Relaxed structures from a DFT study of the ligand transfer F* + SiCl2(CH3)2 → Cl* + SiFCl(CH3)2, which hands Cl to a top Sc atom (originally bonded to 5 F) on ScF3(100) at its fivefold site

They can include metastable forms and reference structures, such as a clean host or a free molecule. Learned potentials proposed many of the starting structures, and made any amorphous part.

A slab (90 F and 30 Sc atoms), relaxed in r2SCAN+rVV10 with the first 35 atoms held:
120
Lattice="12.7155 0 0 0 12.7155 0 0 0 30" pbc="T T F"
F 8.837 1.39 6.002
F 1.21 3.934 6.002
F 6.298 6.477 6
F 11.379 9.02 6.001
F 3.749 11.561 6.002
Sc 8.912 1.263 7.825
Sc 1.282 3.806 7.824
Sc 6.368 6.349 7.822
Sc 11.455 8.892 7.823
Sc 3.825 11.435 7.824
F 10.866 0.598 7.906
F 0.639 1.844 7.917
F 3.237 3.141 7.907
F 5.725 4.387 7.915
F 8.323 5.684 7.906
F 10.812 6.931 7.918
F 0.694 8.227 7.902
F 3.183 9.474 7.919
F 5.78 10.771 7.904
F 8.268 12.017 7.918
F 4.487 0.663 8.087
F 6.963 1.904 8.101
F 9.573 3.205 8.089
F 12.049 4.447 8.099
F 1.943 5.748 8.091
F 4.419 6.989 8.096
F 7.029 8.292 8.088
F 9.506 9.533 8.1
F 12.117 10.835 8.087
F 1.877 12.076 8.102
Sc 0.005 0.001 8.293
Sc 5.091 2.544 8.293
Sc 10.177 5.087 8.293
Sc 2.548 7.63 8.292
Sc 7.634 10.173 8.293
F 8.979 1.148 9.974
F 1.348 3.691 9.974
F 6.433 6.235 9.972
F 11.522 8.778 9.972
F 3.894 11.321 9.974
F 12.639 0.138 10.208
F 5.011 2.681 10.207
F 10.098 5.224 10.208
F 2.468 7.767 10.207
F 7.552 10.31 10.208
Sc 8.91 1.262 11.928
Sc 1.281 3.805 11.928
Sc 6.366 6.348 11.926
Sc 11.452 8.891 11.927
Sc 3.823 11.434 11.927
F 4.437 0.642 12
F 6.986 1.876 11.983
F 9.524 3.184 11.998
F 12.072 4.42 11.984
F 1.894 5.728 11.997
F 4.443 6.963 11.985
F 6.98 8.271 11.998
F 9.528 9.505 11.982
F 12.066 10.814 11.999
F 1.899 12.048 11.982
F 10.817 0.653 12.217
F 0.671 1.897 12.2
F 3.187 3.196 12.216
F 5.758 4.44 12.2
F 8.273 5.739 12.214
F 10.843 6.984 12.201
F 0.644 8.282 12.213
F 3.214 9.526 12.201
F 5.73 10.826 12.217
F 8.3 12.069 12.201
Sc 5.096 2.533 12.271
Sc 10.181 5.076 12.271
Sc 2.551 7.619 12.271
Sc 7.638 10.162 12.271
Sc 0.009 12.705 12.271
F 8.819 1.41 13.991
F 1.19 3.952 13.991
F 6.278 6.494 13.99
F 11.363 9.038 13.99
F 3.732 11.582 13.991
F 5.165 2.416 14.224
F 10.248 4.957 14.224
F 2.614 7.501 14.224
F 7.707 10.044 14.224
F 0.079 12.589 14.224
Sc 8.903 1.27 15.906
Sc 1.273 3.813 15.906
Sc 6.36 6.356 15.905
Sc 11.445 8.899 15.905
Sc 3.816 11.443 15.905
F 10.774 0.626 16.09
F 0.666 1.933 16.109
F 3.144 3.169 16.089
F 5.752 4.475 16.109
F 8.23 5.711 16.091
F 10.838 7.018 16.101
F 0.6 8.256 16.097
F 3.209 9.561 16.106
F 5.687 10.798 16.091
F 8.296 12.105 16.105
F 4.454 0.569 16.282
F 7.05 1.869 16.297
F 9.54 3.112 16.285
F 12.136 4.413 16.295
F 1.911 5.654 16.286
F 4.506 6.956 16.291
F 6.998 8.198 16.284
F 9.593 9.498 16.299
F 12.083 10.742 16.279
F 1.964 12.042 16.298
Sc 5.094 2.532 16.373
Sc 10.18 5.075 16.372
Sc 2.55 7.618 16.374
Sc 7.637 10.161 16.373
Sc 0.007 12.704 16.373
F 12.644 0.118 18.194
F 5.015 2.663 18.193
F 10.105 5.21 18.193
F 2.475 7.749 18.195
F 7.559 10.296 18.193

A slab (2 C, 2 Cl, 90 F, 6 H, 30 Sc and 1 Si atoms), relaxed in r2SCAN+rVV10 with the first 35 atoms held:
131
Lattice="12.7155 0 0 0 12.7155 0 0 0 30" pbc="T T F"
F 8.837 1.39 6.002
F 1.21 3.934 6.002
F 6.298 6.477 6
F 11.379 9.02 6.001
F 3.749 11.561 6.002
Sc 8.912 1.263 7.825
Sc 1.282 3.806 7.824
Sc 6.368 6.349 7.822
Sc 11.455 8.892 7.823
Sc 3.825 11.435 7.824
F 10.866 0.598 7.906
F 0.639 1.844 7.917
F 3.237 3.141 7.907
F 5.725 4.387 7.915
F 8.323 5.684 7.906
F 10.812 6.931 7.918
F 0.694 8.227 7.902
F 3.183 9.474 7.919
F 5.78 10.771 7.904
F 8.268 12.017 7.918
F 4.487 0.663 8.087
F 6.963 1.904 8.101
F 9.573 3.205 8.089
F 12.049 4.447 8.099
F 1.943 5.748 8.091
F 4.419 6.989 8.096
F 7.029 8.292 8.088
F 9.506 9.533 8.1
F 12.117 10.835 8.087
F 1.877 12.076 8.102
Sc 0.005 0.001 8.293
Sc 5.091 2.544 8.293
Sc 10.177 5.087 8.293
Sc 2.548 7.63 8.292
Sc 7.634 10.173 8.293
F 8.988 1.159 10.004
F 1.355 3.685 9.97
F 6.427 6.224 9.97
F 11.525 8.791 9.969
F 3.905 11.311 9.969
F 12.62 0.145 10.207
F 4.995 2.698 10.205
F 10.085 5.208 10.207
F 2.477 7.777 10.207
F 7.552 10.315 10.207
Sc 1.284 3.808 11.92
Sc 6.371 6.348 11.921
Sc 11.454 8.894 11.922
Sc 3.824 11.436 11.919
F 1.911 12.074 11.929
F 4.462 0.636 11.987
Sc 8.911 1.261 11.977
F 6.991 1.906 11.961
F 9.558 3.178 12.048
F 12.083 4.447 11.967
F 1.925 5.723 11.978
F 4.455 6.99 11.994
F 7.006 8.261 11.963
F 9.539 9.532 11.993
F 12.092 10.808 12.009
F 0.653 1.909 12.203
F 3.18 3.174 12.23
F 5.73 4.453 12.211
F 8.267 5.713 12.211
F 10.822 6.995 12.157
F 0.64 8.261 12.208
F 3.192 9.537 12.215
F 5.719 10.802 12.221
F 8.277 12.067 12.215
F 10.817 0.626 12.263
Sc 5.1 2.534 12.257
Sc 10.186 5.08 12.268
Sc 2.554 7.621 12.268
Sc 7.636 10.159 12.268
Sc 0.017 12.708 12.263
F 8.757 1.402 14.023
F 1.172 3.989 13.98
F 6.302 6.516 13.989
F 11.368 8.998 13.991
F 3.715 11.609 13.984
F 5.187 2.41 14.215
F 10.284 5.061 14.224
F 2.606 7.48 14.223
F 7.662 9.972 14.219
F 0.203 12.553 14.205
F 10.822 0.619 15.874
Sc 1.274 3.823 15.888
Sc 6.367 6.371 15.9
Sc 11.447 8.901 15.907
Sc 3.807 11.445 15.894
Sc 8.924 1.254 15.98
F 3.157 3.191 16.009
F 8.263 12.078 15.973
F 0.698 1.936 16.095
F 9.528 3.154 16.142
F 5.783 4.479 16.123
F 8.238 5.744 16.122
F 0.604 8.255 16.103
F 3.206 9.559 16.065
F 5.671 10.8 16.13
F 10.847 7.03 16.195
F 4.459 0.573 16.276
Sc 5.089 2.54 16.33
F 12.14 4.414 16.295
F 1.911 5.655 16.315
F 4.505 6.945 16.28
F 6.98 8.206 16.332
F 9.589 9.502 16.274
F 12.092 10.741 16.267
Sc 0.01 12.71 16.329
F 7.037 1.872 16.354
Sc 10.185 5.074 16.364
Sc 2.552 7.619 16.365
Sc 7.636 10.171 16.352
F 1.974 12.04 16.356
F 12.553 0.155 18.145
F 4.902 2.688 18.159
F 10.09 5.1 18.199
F 2.514 7.781 18.189
F 7.606 10.352 18.181
H 6.188 0.382 18.417
H 7.375 3.545 18.388
Cl 9.443 0.962 18.568
C 7.582 3.383 19.447
C 6.448 0.393 19.475
H 8.485 3.934 19.712
Si 7.804 1.591 19.794
H 6.764 12.105 19.763
H 5.561 0.682 20.042
H 6.734 3.763 20.02
Cl 8.51 1.343 21.696

A slab (2 C, 2 Cl, 90 F, 6 H, 30 Sc and 1 Si atoms), relaxed in r2SCAN+rVV10 with the first 35 atoms held:
131
Lattice="12.7155 0 0 0 12.7155 0 0 0 30" pbc="T T F"
F 8.837 1.39 6.002
F 1.21 3.934 6.002
F 6.298 6.477 6
F 11.379 9.02 6.001
F 3.749 11.561 6.002
Sc 8.912 1.263 7.825
Sc 1.282 3.806 7.824
Sc 6.368 6.349 7.822
Sc 11.455 8.892 7.823
Sc 3.825 11.435 7.824
F 10.866 0.598 7.906
F 0.639 1.844 7.917
F 3.237 3.141 7.907
F 5.725 4.387 7.915
F 8.323 5.684 7.906
F 10.812 6.931 7.918
F 0.694 8.227 7.902
F 3.183 9.474 7.919
F 5.78 10.771 7.904
F 8.268 12.017 7.918
F 4.487 0.663 8.087
F 6.963 1.904 8.101
F 9.573 3.205 8.089
F 12.049 4.447 8.099
F 1.943 5.748 8.091
F 4.419 6.989 8.096
F 7.029 8.292 8.088
F 9.506 9.533 8.1
F 12.117 10.835 8.087
F 1.877 12.076 8.102
Sc 0.005 0.001 8.293
Sc 5.091 2.544 8.293
Sc 10.177 5.087 8.293
Sc 2.548 7.63 8.292
Sc 7.634 10.173 8.293
F 8.922 1.173 10.005
F 1.309 3.702 9.97
F 6.423 6.218 9.971
F 11.522 8.78 9.969
F 3.868 11.322 9.969
F 12.7 0.13 10.207
F 5.076 2.68 10.208
F 10.1 5.216 10.21
F 2.463 7.765 10.208
F 7.574 10.319 10.205
Sc 1.268 3.809 11.923
Sc 6.359 6.35 11.924
F 6.996 8.262 11.95
Sc 11.452 8.893 11.921
Sc 3.827 11.436 11.922
F 4.454 0.639 11.969
Sc 8.906 1.26 11.98
F 9.524 3.189 12.028
F 12.069 4.438 12.019
F 1.894 5.729 12.013
F 4.44 6.977 11.985
F 9.538 9.529 11.993
F 12.096 10.805 11.992
F 10.818 0.626 12.114
F 6.986 1.895 12.135
F 3.172 3.189 12.107
F 1.912 12.072 12.057
F 0.649 1.906 12.218
F 5.734 4.451 12.231
F 8.259 5.727 12.219
F 10.82 6.995 12.186
F 0.635 8.265 12.218
F 3.189 9.537 12.197
F 5.725 10.798 12.174
F 8.27 12.068 12.234
Sc 5.077 2.539 12.268
Sc 10.17 5.081 12.274
Sc 2.548 7.624 12.271
Sc 7.636 10.156 12.266
Sc 0.002 12.708 12.264
F 9.012 1.347 14.031
F 1.26 3.927 13.996
F 6.285 6.549 13.988
F 11.37 9.037 13.989
F 3.828 11.569 13.984
F 4.91 2.457 14.213
F 10.263 5.027 14.232
F 2.628 7.534 14.228
F 7.657 9.954 14.215
F 12.673 12.6 14.225
F 6.977 1.889 15.936
Sc 1.264 3.821 15.914
Sc 6.352 6.371 15.899
Sc 11.445 8.898 15.901
Sc 3.828 11.45 15.898
F 8.292 12.06 15.946
Sc 8.874 1.259 15.992
F 0.621 1.942 16.083
F 5.708 4.498 16.063
F 8.219 5.722 16.104
F 0.606 8.278 16.089
F 5.689 10.797 16.129
F 1.946 12.039 16.13
F 9.548 3.134 16.197
F 1.898 5.674 16.248
F 10.847 7.024 16.16
F 3.21 9.578 16.155
F 4.422 0.575 16.326
F 10.763 0.613 16.304
Sc 5.08 2.542 16.339
F 3.101 3.174 16.283
F 12.134 4.42 16.323
F 4.502 6.974 16.305
F 6.988 8.198 16.345
F 9.591 9.488 16.282
F 12.06 10.743 16.327
Sc 0.009 12.702 16.348
Sc 10.166 5.073 16.369
Sc 2.549 7.63 16.374
Sc 7.64 10.164 16.352
F 0.192 0.071 18.182
F 5.27 2.625 18.16
F 10.081 5.149 18.203
F 2.443 7.718 18.2
F 7.652 10.374 18.178
H 11.388 2.214 18.362
H 10.537 11.631 18.405
Cl 8.255 1.273 18.577
C 11.161 2.186 19.428
C 10.366 11.794 19.469
H 10.742 3.15 19.718
Si 9.959 0.842 19.794
H 9.537 11.16 19.787
H 12.092 2.011 19.969
H 11.275 11.519 20.007
Cl 9.261 1.041 21.704

A slab (2 C, 2 Cl, 90 F, 6 H, 30 Sc and 1 Si atoms), relaxed in r2SCAN+rVV10 with the first 35 atoms held:
131
Lattice="12.7155 0 0 0 12.7155 0 0 0 30" pbc="T T F"
F 8.837 1.39 6.002
F 1.21 3.934 6.002
F 6.298 6.477 6
F 11.379 9.02 6.001
F 3.749 11.561 6.002
Sc 8.912 1.263 7.825
Sc 1.282 3.806 7.824
Sc 6.368 6.349 7.822
Sc 11.455 8.892 7.823
Sc 3.825 11.435 7.824
F 10.866 0.598 7.906
F 0.639 1.844 7.917
F 3.237 3.141 7.907
F 5.725 4.387 7.915
F 8.323 5.684 7.906
F 10.812 6.931 7.918
F 0.694 8.227 7.902
F 3.183 9.474 7.919
F 5.78 10.771 7.904
F 8.268 12.017 7.918
F 4.487 0.663 8.087
F 6.963 1.904 8.101
F 9.573 3.205 8.089
F 12.049 4.447 8.099
F 1.943 5.748 8.091
F 4.419 6.989 8.096
F 7.029 8.292 8.088
F 9.506 9.533 8.1
F 12.117 10.835 8.087
F 1.877 12.076 8.102
Sc 0.005 0.001 8.293
Sc 5.091 2.544 8.293
Sc 10.177 5.087 8.293
Sc 2.548 7.63 8.292
Sc 7.634 10.173 8.293
F 8.927 1.178 10.004
F 1.31 3.705 9.971
F 6.422 6.22 9.971
F 11.527 8.787 9.97
F 3.871 11.32 9.969
F 12.695 0.122 10.208
F 5.075 2.682 10.208
F 10.103 5.206 10.21
F 2.464 7.762 10.209
F 7.568 10.315 10.205
Sc 1.272 3.809 11.924
Sc 6.362 6.349 11.924
Sc 11.454 8.893 11.923
Sc 3.83 11.437 11.921
F 4.472 0.634 11.964
Sc 8.909 1.26 11.98
F 9.543 3.183 12.043
F 12.077 4.451 12.027
F 1.911 5.725 12.018
F 4.448 6.993 11.987
F 7.013 8.257 11.956
F 9.545 9.544 11.987
F 12.112 10.8 12.009
F 10.817 0.612 12.116
F 6.994 1.911 12.13
F 3.171 3.175 12.108
F 1.918 12.085 12.051
F 0.639 1.91 12.208
F 5.722 4.456 12.23
F 8.256 5.712 12.211
F 10.809 6.999 12.169
F 0.632 8.252 12.221
F 3.178 9.542 12.196
F 5.722 10.782 12.179
F 8.257 12.073 12.221
Sc 5.081 2.538 12.267
Sc 10.173 5.082 12.276
Sc 2.55 7.625 12.272
Sc 7.638 10.156 12.267
Sc 0.006 12.709 12.266
F 9.008 1.327 14.032
F 1.265 3.916 13.999
F 6.294 6.543 13.989
F 11.358 9.018 13.993
F 3.827 11.576 13.983
F 4.917 2.448 14.212
F 10.261 5.058 14.233
F 2.636 7.534 14.229
F 7.672 9.969 14.217
F 12.688 12.617 14.229
F 6.985 1.889 15.938
Sc 1.271 3.823 15.916
Sc 6.355 6.369 15.901
Sc 11.447 8.898 15.906
Sc 3.834 11.451 15.897
Sc 8.883 1.263 15.994
F 8.303 12.063 15.981
F 0.63 1.946 16.113
F 5.714 4.495 16.052
F 8.221 5.724 16.127
F 0.61 8.281 16.08
F 5.696 10.802 16.12
F 1.954 12.041 16.13
F 9.556 3.141 16.166
F 1.904 5.675 16.249
F 10.85 7.028 16.193
F 3.218 9.578 16.152
F 4.429 0.574 16.332
F 10.774 0.623 16.304
Sc 5.086 2.541 16.339
F 3.111 3.175 16.278
F 12.14 4.426 16.31
F 4.506 6.972 16.311
F 6.991 8.2 16.331
F 9.595 9.49 16.293
F 12.061 10.747 16.311
Sc 0.017 12.703 16.349
Sc 10.171 5.075 16.374
Sc 2.553 7.632 16.373
Sc 7.643 10.164 16.357
F 0.195 0.038 18.184
F 5.273 2.636 18.159
F 10.094 5.107 18.209
F 2.436 7.723 18.198
F 7.63 10.35 18.185
H 11.447 2.201 18.381
H 10.502 11.647 18.385
Cl 8.278 1.341 18.582
C 11.206 2.175 19.445
C 10.324 11.802 19.449
H 10.806 3.147 19.734
H 9.468 11.195 19.746
Si 9.971 0.858 19.795
H 12.127 1.974 19.995
H 11.214 11.483 19.994
Cl 9.276 1.059 21.707

A slab (1 Cl, 89 F and 30 Sc atoms), relaxed in r2SCAN+rVV10 with the first 35 atoms held:
120
Lattice="12.7155 0 0 0 12.7155 0 0 0 30" pbc="T T F"
F 8.837 1.39 6.002
F 1.21 3.934 6.002
F 6.298 6.477 6
F 11.379 9.02 6.001
F 3.749 11.561 6.002
Sc 8.912 1.263 7.825
Sc 1.282 3.806 7.824
Sc 6.368 6.349 7.822
Sc 11.455 8.892 7.823
Sc 3.825 11.435 7.824
F 10.866 0.598 7.906
F 0.639 1.844 7.917
F 3.237 3.141 7.907
F 5.725 4.387 7.915
F 8.323 5.684 7.906
F 10.812 6.931 7.918
F 0.694 8.227 7.902
F 3.183 9.474 7.919
F 5.78 10.771 7.904
F 8.268 12.017 7.918
F 4.487 0.663 8.087
F 6.963 1.904 8.101
F 9.573 3.205 8.089
F 12.049 4.447 8.099
F 1.943 5.748 8.091
F 4.419 6.989 8.096
F 7.029 8.292 8.088
F 9.506 9.533 8.1
F 12.117 10.835 8.087
F 1.877 12.076 8.102
Sc 0.005 0.001 8.293
Sc 5.091 2.544 8.293
Sc 10.177 5.087 8.293
Sc 2.548 7.63 8.292
Sc 7.634 10.173 8.293
F 8.956 1.143 9.993
F 1.326 3.7 9.975
F 6.413 6.201 9.974
F 11.517 8.771 9.977
F 3.902 11.322 9.979
F 12.654 0.125 10.208
F 5.039 2.7 10.207
F 10.114 5.255 10.205
F 2.472 7.767 10.209
F 7.548 10.365 10.196
F 6.992 8.279 11.833
F 9.541 3.19 11.914
Sc 1.275 3.804 11.93
Sc 6.37 6.363 11.926
Sc 11.452 8.88 11.93
Sc 3.826 11.444 11.932
F 4.453 0.646 11.996
Sc 8.911 1.266 11.968
F 6.983 1.891 12.032
F 12.077 4.44 12.018
F 1.905 5.727 12.012
F 4.45 6.982 12.006
F 9.533 9.525 11.984
F 12.088 10.793 12.006
F 1.912 12.065 11.991
F 10.816 0.619 12.201
F 0.652 1.899 12.203
F 3.18 3.189 12.16
F 5.743 4.468 12.25
F 8.266 5.736 12.214
F 10.824 6.982 12.213
F 0.638 8.265 12.224
F 3.201 9.539 12.203
Sc 7.634 10.159 12.219
F 5.73 10.815 12.232
F 8.281 12.061 12.209
Sc 5.094 2.55 12.266
Sc 10.172 5.065 12.268
Sc 2.553 7.624 12.271
Sc 0.007 12.699 12.27
F 8.917 1.545 13.99
F 1.233 3.925 14
F 6.35 6.654 14
F 11.337 9.001 14.001
F 3.771 11.59 14.007
F 5.052 2.467 14.217
F 10.2 4.915 14.224
F 2.635 7.525 14.227
F 7.582 9.685 14.153
F 0.104 12.543 14.217
F 8.221 11.984 15.037
Sc 8.827 1.061 15.908
Sc 1.262 3.792 15.916
Sc 6.399 6.48 15.916
Sc 11.424 8.824 15.91
Sc 3.813 11.483 15.923
F 10.739 0.488 16.007
F 6.987 1.804 16.116
F 0.646 1.903 16.09
F 5.763 4.582 16.053
F 8.232 5.764 16.122
F 10.801 6.957 16.142
F 0.59 8.221 16.07
F 3.235 9.586 16.13
Sc 7.697 10.329 16.071
F 5.729 10.837 16.146
F 3.132 3.18 16.181
F 9.547 9.512 16.248
F 4.432 0.61 16.309
Sc 5.116 2.599 16.346
F 9.484 2.965 16.301
F 12.114 4.375 16.28
F 1.907 5.655 16.263
F 4.535 7.035 16.306
F 12.071 10.668 16.296
F 1.954 12.028 16.291
Sc 10.126 4.936 16.366
Sc 2.553 7.625 16.363
F 7.025 8.359 16.435
Sc 12.685 12.661 16.353
Cl 8.26 12.032 17.83
F 12.622 0.094 18.173
F 5.159 2.745 18.168
F 10.07 5.1 18.185
F 2.46 7.754 18.185
